Relaxed structures from a DFT study of an ordered alloy with Ga on 1 of 16 Si sites in Si (Fd-3m); neutral Si15Ga cell of symmetry F-43m, in shear on (111) along [11-2]

They can include metastable forms, forms that only their symmetry keeps from distorting, and reference structures, such as a clean host or a free molecule. Many lattices were held, and may come from another functional.

The crystal with its guest (Si15Ga), relaxed in r2SCAN with the lattice free:
{"group": "F-43m", "cell": {"a": 10.913}, "sites": [["Ga", "4a", 0, 0, 0], ["Si", "4b", 0, 0, 0.5], ["Si", "16e", 0.125, 0.125, 0.375], ["Si", "16e", 0.126, 0.126, 0.874], ["Si", "24g", 0.001, 0.25, 0.75]]}

The crystal with its guest (Si15Ga), relaxed in r2SCAN with its shear strain held at 1.4% and its other strains free:
{"group": "Cm", "cell": {"a": 13.301, "b": 7.729, "c": 7.762, "beta": 125.49}, "sites": [["Ga", "2a", 0.0005, 0, 0.0012], ["Si", "2a", 0.0001, 0.5, 0.5003], ["Si", "2a", 0.0012, 0, 0.5014], ["Si", "2a", 0.1249, 0.5, 0.8747], ["Si", "2a", 0.125, 0.5, 0.3748], ["Si", "2a", 0.1255, 0, 0.8728], ["Si", "2a", 0.1255, 0, 0.3775], ["Si", "2a", 0.4992, 0, 0.9994], ["Si", "4b", 0.2501, 0.249, 0.5014], ["Si", "4b", 0.2502, 0.2491, 0.9994], ["Si", "4b", 0.374, 0.2478, 0.8736], ["Si", "4b", 0.3747, 0.25, 0.3746]]}

The crystal with its guest (Si15Ga), relaxed in r2SCAN with its shear strain held at 3.5% and its other strains free:
{"group": "Cm", "cell": {"a": 13.205, "b": 7.749, "c": 7.831, "beta": 125.84}, "sites": [["Ga", "2a", 0.0011, 0, 0.003], ["Si", "2a", 0.0003, 0.5, 0.5007], ["Si", "2a", 0.0014, 0, 0.5018], ["Si", "2a", 0.1247, 0, 0.8712], ["Si", "2a", 0.1248, 0.5, 0.8741], ["Si", "2a", 0.1249, 0.5, 0.3746], ["Si", "2a", 0.125, 0, 0.377], ["Si", "2a", 0.4994, 0, 0], ["Si", "4b", 0.2504, 0.2489, 0.5019], ["Si", "4b", 0.2504, 0.2492, 0.0001], ["Si", "4b", 0.374, 0.2475, 0.8728], ["Si", "4b", 0.3744, 0.2499, 0.374]]}

The crystal with its guest (Si15Ga), relaxed in r2SCAN with its shear strain held at 7% and its other strains free:
{"group": "Cm", "cell": {"a": 13.063, "b": 7.787, "c": 7.946, "beta": 126.61}, "sites": [["Ga", "2a", 0.0016, 0, 0.0043], ["Si", "2a", 0.0007, 0.5, 0.5012], ["Si", "2a", 0.0017, 0, 0.5022], ["Si", "2a", 0.1238, 0, 0.8693], ["Si", "2a", 0.1242, 0, 0.3764], ["Si", "2a", 0.1246, 0.5, 0.8735], ["Si", "2a", 0.1248, 0.5, 0.3745], ["Si", "2a", 0.4998, 0, 0.0008], ["Si", "4b", 0.2507, 0.2489, 0.5024], ["Si", "4b", 0.2508, 0.2492, 0.0008], ["Si", "4b", 0.3739, 0.2496, 0.3733], ["Si", "4b", 0.3741, 0.2471, 0.8724]]}

The crystal with its guest (Si15Ga), relaxed in r2SCAN with its shear strain held at 10.5% and its other strains free:
{"group": "Cm", "cell": {"a": 12.941, "b": 7.829, "c": 8.063, "beta": 127.53}, "sites": [["Ga", "2a", 0.498, 0.5, 0.9949], ["Si", "2a", 0.3754, 0, 0.6255], ["Si", "2a", 0.3756, 0, 0.127], ["Si", "2a", 0.3765, 0.5, 0.6235], ["Si", "2a", 0.377, 0.5, 0.132], ["Si", "2a", 0.4982, 0.5, 0.4975], ["Si", "2a", 0.499, 0, 0.4984], ["Si", "2a", 0.4998, 0, 0.9987], ["Si", "4b", 0.1257, 0.2532, 0.1276], ["Si", "4b", 0.1267, 0.2505, 0.6274], ["Si", "4b", 0.2489, 0.2511, 0.4972], ["Si", "4b", 0.2489, 0.2508, 0.999]]}

The crystal with its guest (Si15Ga), relaxed in r2SCAN with its shear strain held at 14% and its other strains free:
{"group": "Cm", "cell": {"a": 12.838, "b": 7.863, "c": 8.184, "beta": 128.52}, "sites": [["Ga", "2a", 0.0026, 0, 0.0058], ["Si", "2a", 0.0009, 0.5, 0.002], ["Si", "2a", 0.0015, 0.5, 0.5021], ["Si", "2a", 0.0019, 0, 0.5027], ["Si", "2a", 0.1221, 0, 0.8666], ["Si", "2a", 0.1227, 0, 0.3763], ["Si", "2a", 0.1242, 0.5, 0.8725], ["Si", "2a", 0.1244, 0.5, 0.3746], ["Si", "4b", 0.2515, 0.2491, 0.0015], ["Si", "4b", 0.2515, 0.2488, 0.5031], ["Si", "4b", 0.3726, 0.2493, 0.3718], ["Si", "4b", 0.3742, 0.2465, 0.8723]]}

The crystal with its guest (Si15Ga), relaxed in r2SCAN with its shear strain held at 17.5% and its other strains free:
{"group": "Cm", "cell": {"a": 12.749, "b": 7.898, "c": 8.304, "beta": 129.62}, "sites": [["Ga", "2a", 0.4967, 0.5, 0.9938], ["Si", "2a", 0.3758, 0, 0.6254], ["Si", "2a", 0.3761, 0, 0.1279], ["Si", "2a", 0.3781, 0.5, 0.6235], ["Si", "2a", 0.3787, 0.5, 0.1349], ["Si", "2a", 0.4979, 0, 0.4974], ["Si", "2a", 0.4981, 0.5, 0.4974], ["Si", "2a", 0.4983, 0, 0.9973], ["Si", "4b", 0.1259, 0.2538, 0.1277], ["Si", "4b", 0.1282, 0.251, 0.6289], ["Si", "4b", 0.248, 0.2512, 0.4967], ["Si", "4b", 0.2481, 0.251, 0.998]]}

The crystal with its guest (Si15Ga), relaxed in r2SCAN with its shear strain held at 21% and its other strains free:
{"group": "Cm", "cell": {"a": 12.67, "b": 7.929, "c": 8.425, "beta": 130.76}, "sites": [["Ga", "2a", 0.4962, 0.5, 0.9937], ["Si", "2a", 0.3762, 0, 0.6254], ["Si", "2a", 0.3765, 0, 0.1285], ["Si", "2a", 0.379, 0.5, 0.6236], ["Si", "2a", 0.3795, 0.5, 0.1365], ["Si", "2a", 0.4971, 0, 0.4966], ["Si", "2a", 0.4972, 0, 0.9963], ["Si", "2a", 0.4982, 0.5, 0.4977], ["Si", "4b", 0.1262, 0.2543, 0.1277], ["Si", "4b", 0.1291, 0.2513, 0.6297], ["Si", "4b", 0.2474, 0.2513, 0.4962], ["Si", "4b", 0.2474, 0.2511, 0.9973]]}

The crystal with its guest (Si15Ga), relaxed in r2SCAN with its shear strain held at 24.5% and its other strains free:
{"group": "Cm", "cell": {"a": 12.603, "b": 7.955, "c": 8.544, "beta": 131.93}, "sites": [["Ga", "2a", 0.4958, 0.5, 0.994], ["Si", "2a", 0.3767, 0, 0.6254], ["Si", "2a", 0.377, 0, 0.1292], ["Si", "2a", 0.3801, 0.5, 0.624], ["Si", "2a", 0.3804, 0.5, 0.1385], ["Si", "2a", 0.4956, 0, 0.9948], ["Si", "2a", 0.4962, 0, 0.4955], ["Si", "2a", 0.4983, 0.5, 0.4981], ["Si", "4b", 0.1267, 0.2551, 0.1279], ["Si", "4b", 0.1301, 0.2516, 0.6306], ["Si", "4b", 0.2466, 0.2514, 0.4956], ["Si", "4b", 0.2466, 0.2511, 0.9961]]}

The crystal with its guest (Si15Ga), relaxed in r2SCAN with its shear strain held at 28% and its other strains free:
{"group": "Cm", "cell": {"a": 12.558, "b": 7.974, "c": 8.665, "beta": 133.21}, "sites": [["Ga", "2a", 0.0047, 0, 0.0056], ["Si", "2a", 0.0017, 0, 0.5018], ["Si", "2a", 0.005, 0.5, 0.5052], ["Si", "2a", 0.0066, 0.5, 0.007], ["Si", "2a", 0.1184, 0, 0.8599], ["Si", "2a", 0.1185, 0, 0.3761], ["Si", "2a", 0.1222, 0.5, 0.8699], ["Si", "2a", 0.1224, 0.5, 0.3741], ["Si", "4b", 0.2545, 0.2486, 0.505], ["Si", "4b", 0.2545, 0.2488, 0.0048], ["Si", "4b", 0.3687, 0.2481, 0.3686], ["Si", "4b", 0.3725, 0.2441, 0.8719]]}

The crystal with its guest (Si15Ga), relaxed in r2SCAN with its shear strain held at 35% and its other strains free:
{"group": "Cm", "cell": {"a": 12.427, "b": 8.027, "c": 8.706, "beta": 134.29}, "sites": [["Ga", "2a", 0.4996, 0.5, 0.9937], ["Si", "2a", 0.2402, 0.5, 0.6241], ["Si", "2a", 0.2477, 0, 0.6271], ["Si", "2a", 0.2525, 0.5, 0.132], ["Si", "2a", 0.2601, 0, 0.1441], ["Si", "2a", 0.4999, 0, 0.9888], ["Si", "2a", 0.4999, 0.5, 0.4923], ["Si", "2a", 0.5, 0, 0.498], ["Si", "4b", 0.0001, 0.2477, 0.6344], ["Si", "4b", 0.0002, 0.2576, 0.1292], ["Si", "4b", 0.2498, 0.2485, 0.9931], ["Si", "4b", 0.25, 0.2515, 0.4932]]}

The crystal with its guest (Si15Ga), relaxed in r2SCAN with its shear strain held at 38.5% and its other strains free:
{"group": "Cm", "cell": {"a": 12.298, "b": 8.054, "c": 8.478, "beta": 132.92}, "sites": [["Ga", "2a", 0.0017, 0, 0.0089], ["Si", "2a", 0.0002, 0.5, 0.5026], ["Si", "2a", 0.0004, 0.5, 0.014], ["Si", "2a", 0.001, 0, 0.51], ["Si", "2a", 0.2388, 0.5, 0.8533], ["Si", "2a", 0.2475, 0, 0.8669], ["Si", "2a", 0.2517, 0.5, 0.3713], ["Si", "2a", 0.2593, 0, 0.374], ["Si", "4b", 0.2504, 0.2516, 0.0083], ["Si", "4b", 0.2508, 0.2483, 0.5089], ["Si", "4b", 0.4992, 0.2419, 0.8691], ["Si", "4b", 0.4992, 0.2523, 0.3633]]}

The crystal with its guest (Si15Ga), relaxed in r2SCAN with its shear strain held at 42% and its other strains free:
{"group": "Cm", "cell": {"a": 12.196, "b": 8.075, "c": 8.261, "beta": 131.6}, "sites": [["Ga", "2a", 0.0031, 0, 0.0125], ["Si", "2a", 0.0002, 0.5, 0.5025], ["Si", "2a", 0.0006, 0.5, 0.0167], ["Si", "2a", 0.0014, 0, 0.5116], ["Si", "2a", 0.2375, 0.5, 0.8502], ["Si", "2a", 0.2474, 0, 0.8653], ["Si", "2a", 0.2514, 0.5, 0.3695], ["Si", "2a", 0.2601, 0, 0.3733], ["Si", "4b", 0.2502, 0.2516, 0.0099], ["Si", "4b", 0.2515, 0.2482, 0.5112], ["Si", "4b", 0.4986, 0.2413, 0.8672], ["Si", "4b", 0.4989, 0.2526, 0.3609]]}

The crystal with its guest (Si15Ga), relaxed in r2SCAN with its shear strain held at 45.5% and its other strains free:
{"group": "Cm", "cell": {"a": 12.111, "b": 8.084, "c": 8.05, "beta": 130.3}, "sites": [["Ga", "2a", 0.4952, 0.5, 0.9828], ["Si", "2a", 0.2384, 0.5, 0.6261], ["Si", "2a", 0.2485, 0, 0.6323], ["Si", "2a", 0.2531, 0.5, 0.1364], ["Si", "2a", 0.2645, 0, 0.1538], ["Si", "2a", 0.4984, 0.5, 0.4867], ["Si", "2a", 0.4996, 0, 0.9802], ["Si", "2a", 0.4999, 0, 0.4981], ["Si", "4b", 0.0012, 0.247, 0.6426], ["Si", "4b", 0.0019, 0.2592, 0.1345], ["Si", "4b", 0.2478, 0.2515, 0.486], ["Si", "4b", 0.2503, 0.2481, 0.9887]]}

The crystal with its guest (Si15Ga), relaxed in r2SCAN with its shear strain held at 31.5% and its other strains free:
{"group": "Cm", "cell": {"a": 12.51, "b": 7.997, "c": 8.782, "beta": 134.44}, "sites": [["Ga", "2a", 0.4948, 0.5, 0.9944], ["Si", "2a", 0.3784, 0, 0.6262], ["Si", "2a", 0.3788, 0, 0.131], ["Si", "2a", 0.3827, 0.5, 0.1418], ["Si", "2a", 0.3829, 0.5, 0.6241], ["Si", "2a", 0.4912, 0, 0.9911], ["Si", "2a", 0.4938, 0, 0.4937], ["Si", "2a", 0.4981, 0.5, 0.4981], ["Si", "4b", 0.1283, 0.2568, 0.1285], ["Si", "4b", 0.1326, 0.2521, 0.6327], ["Si", "4b", 0.2444, 0.2515, 0.4944], ["Si", "4b", 0.2444, 0.2514, 0.9942]]}

The crystal with its guest (Si15Ga), relaxed in PBEsol with the lattice free:
{"group": "F-43m", "cell": {"a": 10.902}, "sites": [["Ga", "4a", 0, 0, 0], ["Si", "4b", 0, 0, 0.5], ["Si", "16e", 0.1251, 0.1251, 0.6251], ["Si", "16e", 0.1258, 0.1258, 0.1258], ["Si", "24g", 0.0011, 0.25, 0.25]]}

The crystal with its guest (Si15Ga), relaxed in PBEsol with its shear strain held at 1.4% and its other strains free:
{"group": "Cm", "cell": {"a": 13.289, "b": 7.721, "c": 7.755, "beta": 125.49}, "sites": [["Ga", "2a", 0.0005, 0, 0.0011], ["Si", "2a", 0.0001, 0.5, 0.5003], ["Si", "2a", 0.0013, 0, 0.5014], ["Si", "2a", 0.125, 0.5, 0.8748], ["Si", "2a", 0.125, 0.5, 0.3748], ["Si", "2a", 0.1253, 0, 0.873], ["Si", "2a", 0.1254, 0, 0.377], ["Si", "2a", 0.4991, 0, 0.9994], ["Si", "4b", 0.2501, 0.2489, 0.5015], ["Si", "4b", 0.2502, 0.2489, 0.9994], ["Si", "4b", 0.3742, 0.2482, 0.8737], ["Si", "4b", 0.3747, 0.2501, 0.3745]]}

The crystal with its guest (Si15Ga), relaxed in PBEsol with its shear strain held at 3.5% and its other strains free:
{"group": "Cm", "cell": {"a": 13.193, "b": 7.741, "c": 7.823, "beta": 125.85}, "sites": [["Ga", "2a", 0.4988, 0.5, 0.9971], ["Si", "2a", 0.0006, 0.5, 0], ["Si", "2a", 0.3751, 0, 0.6255], ["Si", "2a", 0.3752, 0.5, 0.6235], ["Si", "2a", 0.3752, 0, 0.1258], ["Si", "2a", 0.3754, 0.5, 0.1286], ["Si", "2a", 0.4985, 0.5, 0.4982], ["Si", "2a", 0.4997, 0, 0.4993], ["Si", "4b", 0.1257, 0.2501, 0.6261], ["Si", "4b", 0.1259, 0.252, 0.1269], ["Si", "4b", 0.2496, 0.251, 0], ["Si", "4b", 0.2496, 0.2512, 0.498]]}

The crystal with its guest (Si15Ga), relaxed in PBEsol with its shear strain held at 7% and its other strains free:
{"group": "Cm", "cell": {"a": 13.049, "b": 7.78, "c": 7.938, "beta": 126.61}, "sites": [["Ga", "2a", 0.4982, 0.5, 0.9954], ["Si", "2a", 0.0002, 0.5, 0.9992], ["Si", "2a", 0.3752, 0, 0.6257], ["Si", "2a", 0.3754, 0, 0.1265], ["Si", "2a", 0.376, 0.5, 0.6238], ["Si", "2a", 0.3765, 0.5, 0.1305], ["Si", "2a", 0.4983, 0.5, 0.4975], ["Si", "2a", 0.4993, 0, 0.4987], ["Si", "4b", 0.1258, 0.2524, 0.1275], ["Si", "4b", 0.1263, 0.2503, 0.627], ["Si", "4b", 0.2492, 0.251, 0.9994], ["Si", "4b", 0.2492, 0.2512, 0.4974]]}

The crystal with its guest (Si15Ga), relaxed in PBEsol with its shear strain held at 10.5% and its other strains free:
{"group": "Cm", "cell": {"a": 12.925, "b": 7.823, "c": 8.053, "beta": 127.54}, "sites": [["Ga", "2a", 0.0022, 0, 0.0054], ["Si", "2a", 0.0003, 0.5, 0.0013], ["Si", "2a", 0.0011, 0.5, 0.5018], ["Si", "2a", 0.0018, 0, 0.5027], ["Si", "2a", 0.1227, 0, 0.8683], ["Si", "2a", 0.1234, 0, 0.3763], ["Si", "2a", 0.1244, 0.5, 0.8731], ["Si", "2a", 0.1246, 0.5, 0.3743], ["Si", "4b", 0.2511, 0.249, 0.0009], ["Si", "4b", 0.2512, 0.2488, 0.5029], ["Si", "4b", 0.3731, 0.2495, 0.3722], ["Si", "4b", 0.3743, 0.2473, 0.8724]]}

The crystal with its guest (Si15Ga), relaxed in PBEsol with its shear strain held at 14% and its other strains free:
{"group": "Cm", "cell": {"a": 12.822, "b": 7.857, "c": 8.172, "beta": 128.57}, "sites": [["Ga", "2a", 0.0029, 0, 0.006], ["Si", "2a", 0.0012, 0.5, 0.0024], ["Si", "2a", 0.0017, 0.5, 0.5024], ["Si", "2a", 0.0018, 0, 0.5028], ["Si", "2a", 0.1218, 0, 0.8667], ["Si", "2a", 0.1224, 0, 0.3761], ["Si", "2a", 0.1242, 0.5, 0.8725], ["Si", "2a", 0.1244, 0.5, 0.3745], ["Si", "4b", 0.2516, 0.249, 0.0015], ["Si", "4b", 0.2517, 0.2487, 0.5032], ["Si", "4b", 0.3724, 0.2492, 0.3714], ["Si", "4b", 0.3741, 0.2468, 0.8722]]}

The crystal with its guest (Si15Ga), relaxed in PBEsol with its shear strain held at 17.5% and its other strains free:
{"group": "Cm", "cell": {"a": 12.726, "b": 7.889, "c": 8.288, "beta": 129.66}, "sites": [["Ga", "2a", 0.4963, 0.5, 0.9935], ["Si", "2a", 0.376, 0, 0.6255], ["Si", "2a", 0.3763, 0, 0.1281], ["Si", "2a", 0.3785, 0.5, 0.624], ["Si", "2a", 0.3792, 0.5, 0.135], ["Si", "2a", 0.4975, 0, 0.4968], ["Si", "2a", 0.4976, 0, 0.9965], ["Si", "2a", 0.4984, 0.5, 0.4975], ["Si", "4b", 0.1262, 0.2538, 0.128], ["Si", "4b", 0.1286, 0.2512, 0.6295], ["Si", "4b", 0.2476, 0.2513, 0.4963], ["Si", "4b", 0.2477, 0.251, 0.9978]]}

The crystal with its guest (Si15Ga), relaxed in PBEsol with its shear strain held at 21% and its other strains free:
{"group": "Cm", "cell": {"a": 12.64, "b": 7.916, "c": 8.404, "beta": 130.79}, "sites": [["Ga", "2a", 0.4955, 0.5, 0.9933], ["Si", "2a", 0.3766, 0, 0.6258], ["Si", "2a", 0.3769, 0, 0.1289], ["Si", "2a", 0.3795, 0.5, 0.6243], ["Si", "2a", 0.3801, 0.5, 0.1371], ["Si", "2a", 0.4959, 0, 0.995], ["Si", "2a", 0.4966, 0, 0.4959], ["Si", "2a", 0.4986, 0.5, 0.4981], ["Si", "4b", 0.1267, 0.2546, 0.1281], ["Si", "4b", 0.1297, 0.2516, 0.6304], ["Si", "4b", 0.2468, 0.2512, 0.4955], ["Si", "4b", 0.2469, 0.251, 0.9967]]}

The crystal with its guest (Si15Ga), relaxed in PBEsol with its shear strain held at 24.5% and its other strains free:
{"group": "Cm", "cell": {"a": 12.576, "b": 7.931, "c": 8.523, "beta": 132.0}, "sites": [["Ga", "2a", 0.4946, 0.5, 0.993], ["Si", "2a", 0.3775, 0, 0.6262], ["Si", "2a", 0.3778, 0, 0.1299], ["Si", "2a", 0.3809, 0.5, 0.6246], ["Si", "2a", 0.3812, 0.5, 0.139], ["Si", "2a", 0.4938, 0, 0.993], ["Si", "2a", 0.4955, 0, 0.495], ["Si", "2a", 0.4988, 0.5, 0.4985], ["Si", "4b", 0.1275, 0.2554, 0.1286], ["Si", "4b", 0.131, 0.2519, 0.6314], ["Si", "4b", 0.2457, 0.2512, 0.4947], ["Si", "4b", 0.2457, 0.251, 0.9956]]}

The crystal with its guest (Si15Ga), relaxed in PBEsol with its shear strain held at 31.5% and its other strains free:
{"group": "Cm", "cell": {"a": 12.449, "b": 7.984, "c": 8.746, "beta": 134.46}, "sites": [["Ga", "2a", 0.0071, 0, 0.0074], ["Si", "2a", 0.0015, 0, 0.5016], ["Si", "2a", 0.0066, 0.5, 0.5069], ["Si", "2a", 0.011, 0.5, 0.0112], ["Si", "2a", 0.1164, 0, 0.8576], ["Si", "2a", 0.1164, 0, 0.3747], ["Si", "2a", 0.1205, 0.5, 0.8681], ["Si", "2a", 0.1206, 0.5, 0.3728], ["Si", "4b", 0.2565, 0.2488, 0.0063], ["Si", "4b", 0.2566, 0.2487, 0.5072], ["Si", "4b", 0.3659, 0.2478, 0.3657], ["Si", "4b", 0.371, 0.2429, 0.8708]]}

The crystal with its guest (Si15Ga), relaxed in PBEsol with its shear strain held at 35% and its other strains free:
{"group": "Cm", "cell": {"a": 12.358, "b": 8.003, "c": 8.655, "beta": 134.22}, "sites": [["Ga", "2a", 0.4995, 0.5, 0.9913], ["Si", "2a", 0.2414, 0.5, 0.6268], ["Si", "2a", 0.248, 0, 0.6284], ["Si", "2a", 0.2523, 0.5, 0.1329], ["Si", "2a", 0.2593, 0, 0.145], ["Si", "2a", 0.4996, 0.5, 0.4914], ["Si", "2a", 0.4998, 0, 0.9856], ["Si", "2a", 0.4999, 0, 0.4984], ["Si", "4b", 0.0003, 0.2582, 0.1304], ["Si", "4b", 0.0003, 0.2476, 0.6363], ["Si", "4b", 0.249, 0.2515, 0.4909], ["Si", "4b", 0.2505, 0.2486, 0.9925]]}

The crystal with its guest (Si15Ga), relaxed in PBEsol with its shear strain held at 28% and its other strains free:
{"group": "Cm", "cell": {"a": 12.517, "b": 7.951, "c": 8.638, "beta": 133.24}, "sites": [["Ga", "2a", 0.4937, 0.5, 0.9927], ["Si", "2a", 0.3782, 0, 0.6265], ["Si", "2a", 0.3789, 0, 0.1312], ["Si", "2a", 0.3823, 0.5, 0.1406], ["Si", "2a", 0.3825, 0.5, 0.6251], ["Si", "2a", 0.4914, 0, 0.9909], ["Si", "2a", 0.4945, 0, 0.4942], ["Si", "2a", 0.4986, 0.5, 0.4984], ["Si", "4b", 0.1283, 0.2562, 0.1289], ["Si", "4b", 0.1325, 0.2521, 0.6329], ["Si", "4b", 0.2445, 0.2514, 0.4937], ["Si", "4b", 0.2446, 0.251, 0.9947]]}

The crystal with its guest (Si15Ga), relaxed in RPBE with the lattice free:
{"group": "F-43m", "cell": {"a": 11.039}, "sites": [["Ga", "4a", 0, 0, 0], ["Si", "4b", 0, 0, 0.5], ["Si", "16e", 0.125, 0.125, 0.625], ["Si", "16e", 0.1264, 0.1264, 0.1264], ["Si", "24g", 0.001, 0.25, 0.25]]}

The crystal with its guest (Si15Ga), relaxed in RPBE with its shear strain held at 1.4% and its other strains free:
{"group": "Cm", "cell": {"a": 13.456, "b": 7.819, "c": 7.853, "beta": 125.5}, "sites": [["Ga", "2a", 0.4996, 0.5, 0.999], ["Si", "2a", 0.0008, 0.5, 0.0006], ["Si", "2a", 0.374, 0.5, 0.6212], ["Si", "2a", 0.3741, 0.5, 0.1276], ["Si", "2a", 0.375, 0, 0.6251], ["Si", "2a", 0.3751, 0, 0.1253], ["Si", "2a", 0.4988, 0.5, 0.4987], ["Si", "2a", 0.4999, 0, 0.4997], ["Si", "4b", 0.1252, 0.2501, 0.6254], ["Si", "4b", 0.1264, 0.2531, 0.1268], ["Si", "4b", 0.2498, 0.251, 0.0006], ["Si", "4b", 0.2499, 0.251, 0.4987]]}

The crystal with its guest (Si15Ga), relaxed in RPBE with its shear strain held at 3.5% and its other strains free:
{"group": "Cm", "cell": {"a": 13.361, "b": 7.838, "c": 7.922, "beta": 125.86}, "sites": [["Ga", "2a", 0.0011, 0, 0.0028], ["Si", "2a", 0.0003, 0.5, 0.5006], ["Si", "2a", 0.0014, 0, 0.5017], ["Si", "2a", 0.1248, 0.5, 0.8741], ["Si", "2a", 0.1249, 0.5, 0.3747], ["Si", "2a", 0.1252, 0, 0.8708], ["Si", "2a", 0.1254, 0, 0.3784], ["Si", "2a", 0.4994, 0, 0], ["Si", "4b", 0.2503, 0.2489, 0.5018], ["Si", "4b", 0.2504, 0.2491, 0], ["Si", "4b", 0.3736, 0.2467, 0.8726], ["Si", "4b", 0.3744, 0.2498, 0.3741]]}

The crystal with its guest (Si15Ga), relaxed in RPBE with its shear strain held at 7% and its other strains free:
{"group": "Cm", "cell": {"a": 13.216, "b": 7.877, "c": 8.038, "beta": 126.62}, "sites": [["Ga", "2a", 0.4983, 0.5, 0.9955], ["Si", "2a", 0.0002, 0.5, 0.9994], ["Si", "2a", 0.3752, 0, 0.6255], ["Si", "2a", 0.3754, 0.5, 0.622], ["Si", "2a", 0.3754, 0, 0.1266], ["Si", "2a", 0.3758, 0.5, 0.1311], ["Si", "2a", 0.4984, 0.5, 0.4977], ["Si", "2a", 0.4994, 0, 0.4989], ["Si", "4b", 0.1261, 0.2504, 0.6267], ["Si", "4b", 0.1263, 0.2537, 0.1279], ["Si", "4b", 0.2493, 0.2508, 0.9994], ["Si", "4b", 0.2493, 0.2511, 0.4977]]}

The crystal with its guest (Si15Ga), relaxed in RPBE with its shear strain held at 10.5% and its other strains free:
{"group": "Cm", "cell": {"a": 13.091, "b": 7.918, "c": 8.157, "beta": 127.53}, "sites": [["Ga", "2a", 0.0021, 0, 0.0054], ["Si", "2a", 0.0002, 0.5, 0.0012], ["Si", "2a", 0.001, 0.5, 0.5015], ["Si", "2a", 0.0017, 0, 0.5024], ["Si", "2a", 0.1234, 0, 0.8675], ["Si", "2a", 0.124, 0, 0.3781], ["Si", "2a", 0.1244, 0.5, 0.873], ["Si", "2a", 0.1246, 0.5, 0.3745], ["Si", "4b", 0.251, 0.2492, 0.0009], ["Si", "4b", 0.251, 0.2489, 0.5027], ["Si", "4b", 0.3733, 0.2494, 0.3726], ["Si", "4b", 0.3739, 0.246, 0.8721]]}

The crystal with its guest (Si15Ga), relaxed in RPBE with its shear strain held at 14% and its other strains free:
{"group": "Cm", "cell": {"a": 12.986, "b": 7.953, "c": 8.279, "beta": 128.53}, "sites": [["Ga", "2a", 0.4973, 0.5, 0.994], ["Si", "2a", 0.3755, 0, 0.6253], ["Si", "2a", 0.3758, 0, 0.1275], ["Si", "2a", 0.3769, 0.5, 0.6222], ["Si", "2a", 0.3775, 0.5, 0.134], ["Si", "2a", 0.4982, 0.5, 0.4975], ["Si", "2a", 0.4985, 0, 0.498], ["Si", "2a", 0.4991, 0, 0.9981], ["Si", "4b", 0.1261, 0.2543, 0.128], ["Si", "4b", 0.1274, 0.2508, 0.6281], ["Si", "4b", 0.2485, 0.2512, 0.497], ["Si", "4b", 0.2486, 0.2509, 0.9986]]}

The crystal with its guest (Si15Ga), relaxed in RPBE with its shear strain held at 17.5% and its other strains free:
{"group": "Cm", "cell": {"a": 12.893, "b": 7.987, "c": 8.399, "beta": 129.62}, "sites": [["Ga", "2a", 0.4966, 0.5, 0.9937], ["Si", "2a", 0.3758, 0, 0.6252], ["Si", "2a", 0.3761, 0, 0.1279], ["Si", "2a", 0.3778, 0.5, 0.6222], ["Si", "2a", 0.3784, 0.5, 0.1356], ["Si", "2a", 0.4979, 0, 0.4974], ["Si", "2a", 0.4982, 0, 0.9972], ["Si", "2a", 0.4983, 0.5, 0.4976], ["Si", "4b", 0.1263, 0.2547, 0.128], ["Si", "4b", 0.1282, 0.2511, 0.6288], ["Si", "4b", 0.248, 0.2512, 0.4967], ["Si", "4b", 0.248, 0.251, 0.9981]]}

The crystal with its guest (Si15Ga), relaxed in RPBE with its shear strain held at 21% and its other strains free:
{"group": "Cm", "cell": {"a": 12.808, "b": 8.018, "c": 8.517, "beta": 130.74}, "sites": [["Ga", "2a", 0.4961, 0.5, 0.9934], ["Si", "2a", 0.3762, 0, 0.6252], ["Si", "2a", 0.3765, 0, 0.1286], ["Si", "2a", 0.3786, 0.5, 0.6221], ["Si", "2a", 0.3792, 0.5, 0.1374], ["Si", "2a", 0.4968, 0, 0.996], ["Si", "2a", 0.4971, 0, 0.4965], ["Si", "2a", 0.4985, 0.5, 0.498], ["Si", "4b", 0.1266, 0.2554, 0.1282], ["Si", "4b", 0.1291, 0.2514, 0.6298], ["Si", "4b", 0.2473, 0.2513, 0.4962], ["Si", "4b", 0.2474, 0.251, 0.9972]]}

The crystal with its guest (Si15Ga), relaxed in RPBE with its shear strain held at 24.5% and its other strains free:
{"group": "Cm", "cell": {"a": 12.736, "b": 8.042, "c": 8.636, "beta": 131.94}, "sites": [["Ga", "2a", 0.4957, 0.5, 0.9934], ["Si", "2a", 0.3768, 0, 0.6254], ["Si", "2a", 0.3771, 0, 0.1294], ["Si", "2a", 0.3798, 0.5, 0.6221], ["Si", "2a", 0.3802, 0.5, 0.1393], ["Si", "2a", 0.4949, 0, 0.9942], ["Si", "2a", 0.4961, 0, 0.4956], ["Si", "2a", 0.4987, 0.5, 0.4983], ["Si", "4b", 0.1272, 0.2563, 0.1285], ["Si", "4b", 0.1302, 0.2518, 0.6308], ["Si", "4b", 0.2464, 0.2513, 0.4956], ["Si", "4b", 0.2465, 0.2511, 0.9962]]}

The crystal with its guest (Si15Ga), relaxed in RPBE with its shear strain held at 28% and its other strains free:
{"group": "Cm", "cell": {"a": 12.689, "b": 8.055, "c": 8.757, "beta": 133.22}, "sites": [["Ga", "2a", 0.4949, 0.5, 0.9937], ["Si", "2a", 0.3779, 0, 0.626], ["Si", "2a", 0.3781, 0, 0.1306], ["Si", "2a", 0.3812, 0.5, 0.6221], ["Si", "2a", 0.3813, 0.5, 0.1411], ["Si", "2a", 0.4924, 0, 0.992], ["Si", "2a", 0.495, 0, 0.4948], ["Si", "2a", 0.4988, 0.5, 0.4986], ["Si", "4b", 0.1281, 0.2573, 0.1288], ["Si", "4b", 0.1316, 0.252, 0.6318], ["Si", "4b", 0.2452, 0.2513, 0.4948], ["Si", "4b", 0.2453, 0.2512, 0.9951]]}

The crystal with its guest (Si15Ga), relaxed in RPBE with its shear strain held at 35% and its other strains free:
{"group": "Cm", "cell": {"a": 12.541, "b": 8.112, "c": 8.782, "beta": 134.27}, "sites": [["Ga", "2a", 0.4995, 0.5, 0.9931], ["Si", "2a", 0.2389, 0.5, 0.6225], ["Si", "2a", 0.2475, 0, 0.6271], ["Si", "2a", 0.2527, 0.5, 0.1324], ["Si", "2a", 0.2615, 0, 0.1452], ["Si", "2a", 0.4998, 0.5, 0.4922], ["Si", "2a", 0.4999, 0, 0.987], ["Si", "2a", 0.5, 0, 0.4987], ["Si", "4b", 0.0002, 0.2476, 0.635], ["Si", "4b", 0.0003, 0.2594, 0.1302], ["Si", "4b", 0.2499, 0.2487, 0.9929], ["Si", "4b", 0.2499, 0.2514, 0.4928]]}
